Relaxed structures from a DFT study of an N vacancy near the interface of Si2N2O on Si(001)

They can include metastable forms and reference structures, such as a clean host or a free molecule. Learned potentials proposed many of the starting structures, and made any amorphous part.

A reaction's end (H9N49O25Si161, charge +2), relaxed in r2SCAN:
244
Lattice="11.5491 0 0 0 11.5491 0 -0.0578 0.2343 28.0609" pbc="T T T"
O 7.358 7.476 0.098
N 11.323 0.241 0.168
N 3.496 3.346 0.365
Si 9.484 3.91 0.715
Si 6.535 11.487 0.667
Si 1.38 0.343 0.894
Si 5.101 3.707 0.918
Si 5.894 7.635 0.863
Si 1.368 7.781 0.913
Si 9.698 0.101 0.986
Si 10.479 7.808 0.991
Si 2.07 4.031 1.151
Si 1.898 9.817 2.046
Si 5.811 1.813 2.101
Si 9.623 5.869 2.078
Si 5.964 9.647 2.099
Si 5.587 5.713 2.184
Si 9.521 2.063 2.251
Si 9.757 9.674 2.251
Si 1.669 2.09 2.418
Si 1.924 5.99 2.37
Si 7.645 5.81 3.445
Si 3.901 9.756 3.381
Si 3.808 1.914 3.486
Si 7.62 1.984 3.591
Si 11.473 5.773 3.598
Si 7.787 9.614 3.57
Si 0.091 9.747 3.62
Si 11.355 2.04 3.745
Si 3.83 5.925 3.692
Si 3.832 0.043 4.89
Si 3.834 3.877 4.872
Si 7.67 3.933 4.897
Si 7.683 7.697 4.914
Si 11.532 7.76 4.919
Si 3.868 7.891 4.917
Si 7.699 11.576 4.912
Si 11.51 0.073 5.017
Si 11.474 3.945 5.053
Si 1.927 0.065 6.298
Si 5.762 0.053 6.263
Si 1.928 3.886 6.273
Si 5.745 3.928 6.254
Si 9.538 3.928 6.341
Si 9.603 7.738 6.3
Si 1.925 7.775 6.272
Si 5.771 7.791 6.302
Si 9.576 11.587 6.34
Si 5.766 2.002 7.618
Si 1.94 5.817 7.616
Si 5.737 5.831 7.645
Si 1.923 1.988 7.656
Si 9.579 1.987 7.673
Si 9.584 5.829 7.698
Si 1.9 9.687 7.655
Si 5.764 9.711 7.666
Si 9.576 9.663 7.687
Si -0.019 1.986 9
Si 3.85 2.009 8.998
Si 7.66 1.991 9.031
Si 0.011 5.785 8.987
Si 3.824 5.803 9.019
Si 7.65 5.819 9.043
Si -0.018 9.674 9.019
Si 3.83 9.699 9.019
Si 7.659 9.7 9.058
Si 0.005 7.706 10.324
Si 3.829 7.74 10.335
Si 3.838 0.108 10.364
Si 7.659 0.092 10.414
Si -0.003 3.883 10.405
Si 3.822 3.889 10.423
Si 7.663 3.889 10.435
Si 7.643 7.749 10.376
Si -0.018 11.624 10.362
Si 9.622 7.711 11.649
Si 1.914 0.144 11.717
Si 1.919 7.737 11.693
Si 5.716 7.708 11.725
Si 9.616 11.626 11.727
Si 5.723 0.099 11.776
Si 1.899 3.871 11.819
Si 5.729 3.856 11.813
Si 9.625 3.871 11.784
Si 1.911 9.722 12.948
Si 9.628 9.634 12.965
Si 5.686 9.658 13.008
Si 1.937 5.85 13.114
Si 5.758 5.797 13.134
Si 9.574 5.848 13.077
Si 9.648 1.943 13.181
Si 1.893 1.964 13.264
Si 5.717 1.97 13.266
Si 7.666 9.53 14.215
Si 0.022 9.813 14.287
Si -0.027 5.935 14.4
Si 3.751 9.673 14.36
Si 7.729 1.916 14.537
Si 3.85 5.739 14.522
Si 7.686 5.762 14.497
Si 3.782 1.932 14.722
Si 11.514 1.995 14.679
Si 7.641 11.349 15.609
Si 7.595 7.748 15.749
Si 3.801 7.771 15.728
Si 11.49 7.986 15.663
Si -0.022 4.116 15.842
Si 7.806 3.861 15.911
Si 3.795 11.389 15.959
Si 11.435 11.46 15.969
Si 3.807 3.933 16.095
Si 9.556 8.204 16.926
Si 5.847 10.679 16.935
Si 1.825 7.527 16.951
Si 5.66 8.17 17.095
Si 5.892 3.657 17.243
Si 9.357 11.138 17.169
Si 9.72 4.372 17.319
Si 1.785 4.482 17.304
Si 1.814 11.195 17.355
O 9.303 1.014 18.016
N 1.656 6.134 17.992
N 9.232 9.596 18.127
N 6.085 2.194 18.285
H 10.083 3.34 18.31
Si 9.738 6.531 18.444
O 1.434 3.482 18.546
O 5.315 7.27 18.455
N 6.312 4.698 18.625
N 1.931 0.754 18.651
Si 6.162 0.505 18.752
N 8.257 7.147 19.096
H 10.9 9.848 19.141
Si 5.505 5.973 19.437
Si 8.863 1.478 19.501
Si 1.722 2.244 19.521
Si 6.653 3.275 19.519
Si 8.303 8.832 19.503
Si 1.742 9.503 19.468
Si 1.121 6.512 19.639
N 11.016 6.986 19.62
N 4.853 11.223 19.626
Si 3.325 0.38 19.748
O 0.012 9.598 19.845
N 7.515 0.486 19.883
H 7.883 6.663 19.91
O 6.835 9.401 19.926
N 3.382 2.077 20.017
N 8.251 3.032 19.98
N 4.109 5.143 20.002
N 2.074 7.956 20.232
O 10.153 1.191 20.445
N 2.457 10.634 20.556
Si 4.138 3.432 20.707
Si 10.825 8.26 20.749
N 1.343 5.335 20.798
O 6.281 6.479 20.834
Si 5.53 10.022 20.763
O 5.731 3.146 20.863
N 0.812 2.514 21.005
N 9.249 8.763 20.956
Si 3.007 5.487 21.249
N 4.729 8.597 21.4
Si 7.506 0.345 21.603
Si 10.838 2.09 21.627
Si 8.427 3.28 21.705
O 10.038 3.517 21.803
Si 1.345 3.931 21.835
Si 3.072 8.162 21.762
N 3.062 3.908 21.899
N 6.042 11.142 21.996
H 7.68 4.449 22.141
Si 5.905 7.455 22.112
O 0.024 8.236 22.166
Si 2.396 10.791 22.246
N 8.741 10.984 22.322
N 8.045 1.775 22.495
N 3.051 6.624 22.49
Si 8.69 9.306 22.5
O 3.613 0.202 22.595
N 7.161 8.501 22.732
O 1.063 11.451 22.817
N 2.587 9.279 22.949
Si 5.107 0.345 23.197
N 10.748 1.436 23.236
Si 9.141 0.719 23.425
N 5.151 2.057 23.36
H 6.043 2.528 23.446
N 0.81 4.29 23.461
N 5.371 6.401 23.459
H 6.773 8.849 23.612
O 7.935 6.078 23.845
Si 11.112 8.092 23.753
Si 0.817 1.095 23.901
N 10.534 6.517 23.91
N 9.746 9.137 23.911
N 2.202 2.138 23.959
Si 3.763 6.001 23.99
Si 3.877 2.63 24.311
N 3.491 4.339 24.443
Si 11.317 5.129 24.446
Si 6.52 5.97 24.608
Si 2.216 9.376 24.623
Si 1.891 3.689 24.687
Si 9.201 5.959 24.802
N 0.893 8.242 24.831
N 5.342 11.373 24.793
H 1.828 10.727 24.901
N 8.504 11.562 24.899
N 9.869 4.373 25.007
H 5.184 10.42 25.096
O 6.546 4.467 25.209
Si 9.204 10.04 25.289
N 3.199 6.809 25.402
O 0.575 0.71 25.456
O 3.474 9.31 25.712
O 6.428 7.113 25.77
N 0.652 5.57 25.895
Si 1.509 7.01 25.886
N 4.124 2.097 25.974
Si 5.4 0.976 26.068
N 6.851 1.952 26.127
O 8.07 9.191 26.096
O 8.915 6.697 26.221
N 9.787 1.745 26.299
N 1.624 3.263 26.343
O 10.413 10.5 26.279
Si 8.249 0.986 26.367
Si 9.752 3.442 26.436
Si 10.975 0.489 26.545
Si 6.864 3.621 26.59
Si 7.695 7.706 26.601
Si 3.557 7.967 26.648
Si 2.936 2.45 27.154
Si 0.784 4.439 27.272
N 8.358 3.883 27.354
N 1.994 7.708 27.39
O 5.446 11.646 27.445
O 5.768 4.236 27.566
H 10.019 8.183 27.638
N 10.776 3.984 27.689
O 4.724 8.04 27.724
O 2.401 1.026 27.786
N 8.138 0.294 28

A reaction's end (H9N49O25Si161, charge +2), relaxed in HSE06:
244
Lattice="11.5491 0 0 0 11.5491 0 -0.0578 0.2343 28.0609" pbc="T T T"
O 7.344 7.487 0.097
N 11.324 0.228 0.174
N 3.504 3.328 0.381
Si 9.499 3.909 0.73
Si 6.545 11.496 0.682
Si 1.377 0.332 0.901
Si 5.102 3.697 0.942
Si 5.883 7.639 0.86
Si 1.36 7.769 0.91
Si 9.703 0.102 0.989
Si 10.475 7.807 1.008
Si 2.081 4.019 1.158
Si 1.891 9.807 2.045
Si 5.819 1.811 2.123
Si 9.622 5.868 2.09
Si 5.961 9.651 2.099
Si 5.583 5.717 2.188
Si 9.529 2.062 2.258
Si 9.756 9.679 2.258
Si 1.671 2.082 2.422
Si 1.922 5.985 2.369
Si 7.641 5.816 3.447
Si 3.897 9.762 3.376
Si 3.808 1.915 3.489
Si 7.629 1.991 3.601
Si 11.473 5.775 3.6
Si 7.784 9.619 3.57
Si 0.09 9.748 3.62
Si 3.826 5.932 3.693
Si 11.358 2.043 3.751
Si 3.829 0.045 4.888
Si 3.833 3.882 4.867
Si 7.671 3.942 4.898
Si 7.681 7.704 4.91
Si 11.531 7.764 4.914
Si 3.864 7.902 4.911
Si 7.699 11.58 4.911
Si 11.51 0.075 5.015
Si 11.476 3.95 5.053
Si 5.743 3.939 6.248
Si 1.925 0.071 6.294
Si 5.759 0.061 6.256
Si 1.929 3.896 6.268
Si 9.538 3.939 6.338
Si 9.602 7.749 6.291
Si 1.922 7.786 6.264
Si 5.766 7.804 6.292
Si 9.576 11.593 6.335
Si 1.921 1.997 7.646
Si 5.764 2.011 7.606
Si 1.938 5.83 7.604
Si 5.734 5.847 7.63
Si 1.897 9.696 7.648
Si 9.577 1.995 7.662
Si 9.583 5.845 7.687
Si 5.762 9.721 7.658
Si 9.574 9.67 7.68
Si 3.847 2.023 8.982
Si 7.657 2.005 9.016
Si 11.526 2 8.986
Si 0.01 5.802 8.972
Si 3.822 5.821 9.003
Si 7.646 5.844 9.023
Si 3.827 9.712 9.008
Si 7.656 9.712 9.048
Si 11.528 9.686 9.01
Si 3.837 0.123 10.347
Si 11.524 0.089 10.346
Si 0.003 7.72 10.315
Si 3.828 7.755 10.321
Si 7.654 0.105 10.398
Si -0.009 3.901 10.383
Si 3.817 3.906 10.399
Si 7.66 3.915 10.402
Si 7.644 7.765 10.368
Si 9.623 7.733 11.642
Si 1.909 0.166 11.693
Si 5.712 7.724 11.711
Si 1.919 7.752 11.679
Si 9.61 11.644 11.711
Si 5.719 0.115 11.76
Si 1.893 3.899 11.792
Si 5.728 3.881 11.775
Si 9.614 3.909 11.751
Si 1.91 9.744 12.922
Si 5.688 9.673 12.995
Si 9.628 9.657 12.959
Si 9.619 1.982 13.131
Si 5.753 5.809 13.107
Si 1.933 5.868 13.101
Si 9.571 5.87 13.069
Si 1.883 1.992 13.228
Si 5.734 2.003 13.222
Si 7.663 9.541 14.206
Si 3.742 9.682 14.336
Si 0.034 9.853 14.273
Si -0.026 5.977 14.397
Si 7.725 1.942 14.518
Si 3.848 5.747 14.503
Si 7.67 5.765 14.471
Si 11.483 2.07 14.607
Si 3.796 1.993 14.653
Si 7.655 11.369 15.586
Si 7.57 7.742 15.718
Si 3.798 7.778 15.709
Si 11.437 8.041 15.672
Si 11.513 4.15 15.832
Si 7.801 3.882 15.9
Si 3.885 11.45 15.874
Si 11.361 11.558 15.895
Si 3.812 3.944 16.087
Si 1.785 7.386 16.836
Si 9.491 8.217 16.931
Si 5.878 10.675 16.933
Si 5.653 8.157 17.091
Si 1.843 11.651 17.065
Si 5.897 3.647 17.246
Si 9.33 11.129 17.192
Si 9.706 4.411 17.311
Si 1.774 4.453 17.304
O 9.291 1.002 18.03
N 1.646 6.112 17.992
N 9.081 9.594 18.049
H 1.974 9.559 18.228
N 6.089 2.181 18.277
H 10.047 3.349 18.275
O 5.314 7.24 18.434
O 1.422 3.421 18.515
Si 9.754 6.565 18.462
N 1.941 0.72 18.616
N 6.306 4.677 18.629
Si 6.171 0.496 18.759
N 8.259 7.16 19.094
Si 5.504 5.957 19.44
Si 8.86 1.463 19.518
Si 1.714 2.225 19.539
Si 6.652 3.254 19.52
Si 8.299 8.853 19.491
N 11.028 7.017 19.614
N 4.863 11.206 19.614
Si 3.341 0.357 19.73
Si 1.111 6.51 19.672
Si 1.664 9.457 19.723
N 7.507 0.481 19.894
H 7.888 6.682 19.91
O 6.818 9.397 19.922
O 0.074 9.602 19.921
N 3.373 2.053 20.005
N 8.252 3.02 19.979
N 4.111 5.118 20.005
N 2.128 7.891 20.286
O 10.146 1.184 20.457
N 2.491 10.662 20.597
Si 4.135 3.414 20.7
Si 10.847 8.375 20.698
N 1.35 5.297 20.79
O 6.272 6.47 20.83
Si 5.534 10.011 20.777
O 5.722 3.113 20.854
N 9.242 8.798 20.932
N 0.809 2.49 21.009
Si 3.007 5.468 21.253
N 4.737 8.589 21.428
Si 7.503 0.339 21.614
Si 10.831 2.073 21.638
Si 8.43 3.267 21.704
O 10.039 3.503 21.802
Si 1.35 3.905 21.847
Si 3.094 8.126 21.8
N 3.066 3.884 21.898
N 6.032 11.144 22.001
H 7.681 4.438 22.135
Si 5.915 7.442 22.118
O -0.023 8.19 22.159
Si 2.416 10.795 22.292
N 8.725 10.98 22.342
N 8.049 1.768 22.497
N 3.068 6.587 22.509
Si 8.697 9.297 22.486
N 7.173 8.483 22.727
O 3.623 11.736 22.689
O 1.078 11.457 22.836
N 2.578 9.26 22.955
Si 5.13 0.339 23.234
N 10.748 1.424 23.242
Si 9.14 0.713 23.432
N 5.157 2.049 23.389
H 6.04 2.534 23.474
N 0.807 4.274 23.462
N 5.383 6.39 23.469
H 6.8 8.813 23.617
Si 11.099 8.068 23.735
Si 0.817 1.098 23.914
O 7.941 6.057 23.863
N 10.527 6.499 23.942
N 9.744 9.129 23.906
N 2.193 2.147 23.972
Si 3.778 5.981 24.004
Si 3.867 2.615 24.325
Si 11.312 5.109 24.447
N 3.492 4.327 24.453
Si 6.528 5.973 24.626
Si 2.191 9.347 24.629
Si 1.888 3.7 24.709
Si 9.2 5.942 24.828
N 0.884 8.204 24.822
N 5.389 11.367 24.823
H 1.769 10.688 24.904
N 8.518 11.566 24.913
N 9.873 4.36 25.029
H 5.197 10.424 25.131
O 6.551 4.481 25.25
Si 9.213 10.036 25.284
N 3.206 6.805 25.404
O 0.576 0.705 25.465
O 3.448 9.306 25.719
O 6.434 7.131 25.767
N 0.693 5.521 25.876
Si 1.514 6.986 25.876
N 4.125 2.084 25.983
Si 5.417 0.984 26.083
N 6.865 1.958 26.143
O 8.089 9.187 26.1
O 8.904 6.684 26.241
N 9.796 1.739 26.319
O 10.418 10.493 26.277
Si 8.258 0.985 26.381
N 1.635 3.239 26.359
Si 9.762 3.434 26.457
Si 10.977 0.478 26.551
Si 6.879 3.622 26.616
Si 7.697 7.711 26.606
Si 3.543 7.963 26.651
Si 2.943 2.433 27.17
Si 0.799 4.418 27.278
N 8.374 3.876 27.378
N 1.98 7.687 27.386
O 5.453 11.669 27.468
O 5.788 4.219 27.602
N 10.788 3.986 27.704
O 4.706 8.036 27.729
H 10.008 8.174 27.658
O 2.406 1.013 27.805
N 8.143 0.297 28.012

A reaction's end (H9N49O25Si161, charge +2), relaxed in HSE06:
244
Lattice="11.5491 0 0 0 11.5491 0 -0.0578 0.2343 28.0609" pbc="T T T"
O 7.354 7.5 0.096
N 11.33 0.222 0.161
N 3.506 3.326 0.377
Si 9.496 3.896 0.729
Si 6.545 11.483 0.668
Si 1.38 0.325 0.901
Si 5.107 3.694 0.936
Si 5.89 7.649 0.86
Si 1.356 7.773 0.915
Si 9.707 0.096 0.983
Si 10.471 7.807 1.012
Si 2.083 4.015 1.159
Si 5.816 1.805 2.115
Si 9.619 5.864 2.086
Si 5.962 9.655 2.105
Si 1.889 9.808 2.053
Si 5.583 5.721 2.178
Si 9.528 2.055 2.258
Si 9.757 9.681 2.262
Si 1.669 2.079 2.421
Si 1.919 5.984 2.367
Si 7.638 5.822 3.445
Si 3.895 9.768 3.381
Si 3.807 1.918 3.488
Si 7.625 1.992 3.598
Si 11.469 5.78 3.6
Si 7.784 9.629 3.577
Si 0.087 9.756 3.628
Si 3.826 5.938 3.688
Si 11.356 2.048 3.752
Si 7.694 0.041 4.919
Si 3.824 0.053 4.892
Si 3.83 3.889 4.865
Si 7.665 3.947 4.896
Si 7.678 7.711 4.911
Si 11.526 7.771 4.918
Si 3.861 7.907 4.912
Si 11.505 0.085 5.023
Si 11.47 3.956 5.055
Si 1.921 0.085 6.3
Si 5.752 0.075 6.262
Si 9.571 0.061 6.345
Si 1.925 3.907 6.27
Si 5.738 3.95 6.25
Si 9.532 3.95 6.34
Si 1.918 7.798 6.267
Si 5.763 7.816 6.295
Si 9.597 7.761 6.296
Si 5.755 2.026 7.614
Si 1.933 5.843 7.607
Si 5.727 5.86 7.633
Si 1.915 2.013 7.654
Si 9.568 2.013 7.675
Si 9.577 5.857 7.691
Si 1.891 9.71 7.652
Si 5.755 9.735 7.662
Si 9.568 9.686 7.686
Si 3.84 2.045 8.995
Si 7.645 2.028 9.029
Si 11.521 2.022 8.999
Si 0.004 5.822 8.977
Si 3.815 5.84 9.009
Si 7.638 5.862 9.026
Si 3.82 9.73 9.014
Si 11.522 9.704 9.017
Si 7.648 9.733 9.053
Si -0.003 7.741 10.323
Si 3.816 7.775 10.329
Si 3.829 0.142 10.356
Si 7.648 0.126 10.41
Si 11.519 0.108 10.356
Si -0.016 3.927 10.396
Si 3.806 3.932 10.412
Si 7.644 3.94 10.415
Si 7.634 7.786 10.37
Si 9.61 7.752 11.642
Si 9.605 0.113 11.724
Si 1.905 0.187 11.706
Si 5.703 7.747 11.714
Si 1.911 7.779 11.694
Si 5.711 0.135 11.771
Si 1.885 3.941 11.81
Si 5.712 3.926 11.796
Si 9.599 3.943 11.756
Si 1.903 9.77 12.944
Si 5.679 9.69 13.004
Si 9.623 9.67 12.969
Si 9.614 2.015 13.132
Si 1.911 5.908 13.132
Si 5.716 5.855 13.139
Si 9.566 5.899 13.079
Si 1.877 2.025 13.23
Si 5.723 2.032 13.225
Si 7.655 9.547 14.213
Si 0.022 9.856 14.292
Si 11.493 6.048 14.417
Si 3.743 9.699 14.356
Si 7.717 1.961 14.515
Si 7.656 5.798 14.473
Si 11.478 2.121 14.608
Si 3.818 5.848 14.555
Si 3.786 2.043 14.66
Si 7.655 11.385 15.578
Si 7.577 7.76 15.746
Si -0.032 8.062 15.728
Si -0.033 4.21 15.832
Si 3.731 7.853 15.81
Si 7.786 3.902 15.89
Si 3.9 11.487 15.862
Si 11.352 11.596 15.869
Si 3.807 4.006 16.087
Si 9.529 8.253 16.916
Si 5.885 10.692 16.933
Si 1.841 0.143 17.002
Si 5.644 8.176 17.103
Si 5.888 3.666 17.243
Si 1.796 7.802 17.211
Si 9.333 11.15 17.181
Si 9.694 4.421 17.291
Si 1.782 4.558 17.297
O 9.276 1.027 18.015
N 1.664 6.191 18.048
N 9.096 9.618 18.055
N 6.086 2.197 18.279
H 10.027 3.376 18.279
Si 9.729 6.567 18.428
O 1.45 3.488 18.513
O 5.275 7.267 18.481
N 1.934 0.732 18.573
N 6.298 4.69 18.638
Si 6.172 0.509 18.752
N 8.25 7.172 19.084
Si 8.854 1.472 19.505
Si 1.718 2.246 19.496
Si 6.652 3.263 19.52
Si 5.51 5.962 19.457
Si 8.312 8.864 19.474
Si 1.682 9.352 19.48
N 4.869 11.208 19.617
Si 3.331 0.339 19.684
Si 1.036 6.359 19.66
N 10.992 6.93 19.652
H 3.092 7.596 19.658
N 7.507 0.487 19.892
H 7.896 6.695 19.907
O 6.832 9.393 19.935
O 0.131 9.471 19.899
N 3.37 2.046 19.976
N 8.25 3.026 19.985
N 4.105 5.14 20.044
N 2.285 7.803 20.261
O 10.143 1.174 20.437
N 2.474 10.567 20.459
Si 4.132 3.399 20.695
Si 10.842 8.312 20.698
O 6.298 6.455 20.846
Si 5.548 10.015 20.771
O 5.719 3.116 20.854
N 1.338 5.268 20.862
N 9.26 8.79 20.924
N 0.815 2.467 20.987
Si 3.001 5.443 21.306
N 4.766 8.569 21.445
Si 7.514 0.332 21.609
Si 10.835 2.053 21.616
Si 8.439 3.259 21.707
O 10.051 3.485 21.798
Si 1.358 3.845 21.875
N 3.074 3.849 21.912
Si 3.164 8.113 21.899
N 6.053 11.124 22.002
Si 5.957 7.42 22.137
O 0.024 8.127 22.135
H 7.696 4.427 22.153
Si 2.392 10.763 22.165
N 8.741 10.97 22.328
N 8.057 1.757 22.499
Si 8.72 9.29 22.477
O 3.624 11.707 22.513
N 3.067 6.568 22.563
N 7.207 8.462 22.743
O 1.091 11.445 22.772
N 2.566 9.275 22.94
Si 5.091 0.319 23.184
N 10.762 1.398 23.221
Si 9.151 0.698 23.424
N 5.141 2.025 23.363
H 6.039 2.484 23.444
N 0.81 4.227 23.482
N 5.397 6.373 23.485
H 6.852 8.776 23.646
Si 11.125 8.036 23.718
Si 0.829 1.064 23.884
O 7.956 6.04 23.873
N 10.542 6.475 23.94
N 9.785 9.118 23.881
N 2.211 2.109 23.963
Si 3.797 5.953 24.048
Si 3.879 2.595 24.327
N 3.495 4.3 24.464
Si 11.326 5.086 24.458
Si 6.545 5.946 24.638
Si 2.179 9.357 24.622
Si 1.894 3.656 24.719
Si 9.217 5.924 24.836
N 0.909 8.179 24.805
N 5.311 11.352 24.784
H 1.738 10.689 24.898
N 8.527 11.538 24.9
N 9.884 4.342 25.033
H 5.148 10.404 25.091
O 6.556 4.448 25.24
Si 9.237 10.014 25.267
O 0.575 0.687 25.438
N 3.229 6.779 25.44
O 3.443 9.293 25.692
O 6.45 7.097 25.783
N 0.699 5.512 25.886
Si 1.528 6.972 25.886
N 4.132 2.072 25.986
Si 5.411 0.954 26.063
N 6.864 1.924 26.12
O 8.109 9.157 26.066
O 8.923 6.662 26.25
N 9.799 1.717 26.3
O 10.436 10.473 26.265
Si 8.263 0.959 26.37
N 1.632 3.213 26.364
Si 10.986 0.464 26.539
Si 9.765 3.41 26.457
Si 6.88 3.587 26.608
Si 7.716 7.693 26.609
Si 3.545 7.97 26.658
Si 2.951 2.421 27.176
Si 0.8 4.4 27.283
N 8.373 3.845 27.372
N 1.98 7.702 27.386
O 5.469 11.627 27.439
O 5.789 4.193 27.589
N 10.787 3.966 27.703
O 4.716 8.068 27.723
H 10.007 8.185 27.662
O 2.418 0.999 27.807
N 8.149 0.282 28.002
